Relaxed crystal structures

ScZr2Pd (Cmcm), relaxed in r2SCAN:
{"group": "Cmcm", "cell": {"a": 3.288, "b": 10.604, "c": 9.68}, "sites": [["Sc", "4c", 0, 0.0693, 0.25], ["Pd", "4c", 0, 0.7754, 0.25], ["Zr", "8f", 0, 0.3676, 0.043]]}

Hf3Pd (Cmcm), relaxed in r2SCAN:
{"group": "Cmcm", "cell": {"a": 3.228, "b": 11.064, "c": 9.167}, "sites": [["Hf", "4c", 0, 0.0648, 0.25], ["Pd", "4c", 0, 0.7704, 0.25], ["Hf", "8f", 0, 0.3704, 0.0451]]}

HfZr2Pd (Cmcm), relaxed in r2SCAN:
{"group": "Cmcm", "cell": {"a": 3.252, "b": 10.832, "c": 9.492}, "sites": [["Hf", "4c", 0, 0.0691, 0.25], ["Pd", "4c", 0, 0.7726, 0.25], ["Zr", "8f", 0, 0.3699, 0.0438]]}

Sc3Pd (Cmcm), relaxed in r2SCAN:
{"group": "Cmcm", "cell": {"a": 3.41, "b": 11.576, "c": 8.878}, "sites": [["Sc", "4c", 0, 0.062, 0.25], ["Pd", "4c", 0, 0.7548, 0.25], ["Sc", "8f", 0, 0.3651, 0.0604]]}

ThZr2Pd (Cmcm), relaxed in r2SCAN:
{"group": "Cmcm", "cell": {"a": 3.458, "b": 11.051, "c": 9.848}, "sites": [["Th", "4c", 0, 0.0778, 0.25], ["Pd", "4c", 0, 0.7918, 0.25], ["Zr", "8f", 0, 0.3644, 0.039]]}

Zr2TiPd (Cmcm), relaxed in r2SCAN:
{"group": "Cmcm", "cell": {"a": 3.146, "b": 10.906, "c": 9.213}, "sites": [["Ti", "4c", 0, 0.0648, 0.25], ["Pd", "4c", 0, 0.7592, 0.25], ["Zr", "8f", 0, 0.3723, 0.0462]]}

HfZr2Pd (Cmcm), relaxed in PBEsol:
{"group": "Cmcm", "cell": {"a": 3.217, "b": 10.597, "c": 9.458}, "sites": [["Hf", "4c", 0, 0.0674, 0.25], ["Pd", "4c", 0, 0.7747, 0.25], ["Zr", "8f", 0, 0.3688, 0.0405]]}

HfZr2Pd (P4mm), relaxed in r2SCAN:
{"group": "P4mm", "cell": {"a": 3.28, "c": 7.61}, "sites": [["Pd", "1a", 0, 0, 0], ["Hf", "1b", 0.5, 0.5, 0.2145], ["Zr", "1a", 0, 0, 0.4856], ["Zr", "1b", 0.5, 0.5, 0.7651]]}

HfZr2Pd (P4/nmm), relaxed in r2SCAN:
{"group": "P4/nmm", "origin": 2, "cell": {"a": 3.297, "c": 15.113}, "sites": [["Hf", "2c", 0.25, 0.25, 0.0653], ["Pd", "2c", 0.25, 0.25, 0.8247], ["Zr", "2c", 0.25, 0.25, 0.2898], ["Zr", "2c", 0.25, 0.25, 0.5722]]}

ThSc2Pd (Cmcm), relaxed in r2SCAN:
{"group": "Cmcm", "cell": {"a": 3.601, "b": 11.941, "c": 8.921}, "sites": [["Th", "4c", 0, 0.0629, 0.25], ["Pd", "4c", 0, 0.7648, 0.25], ["Sc", "8f", 0, 0.364, 0.0598]]}
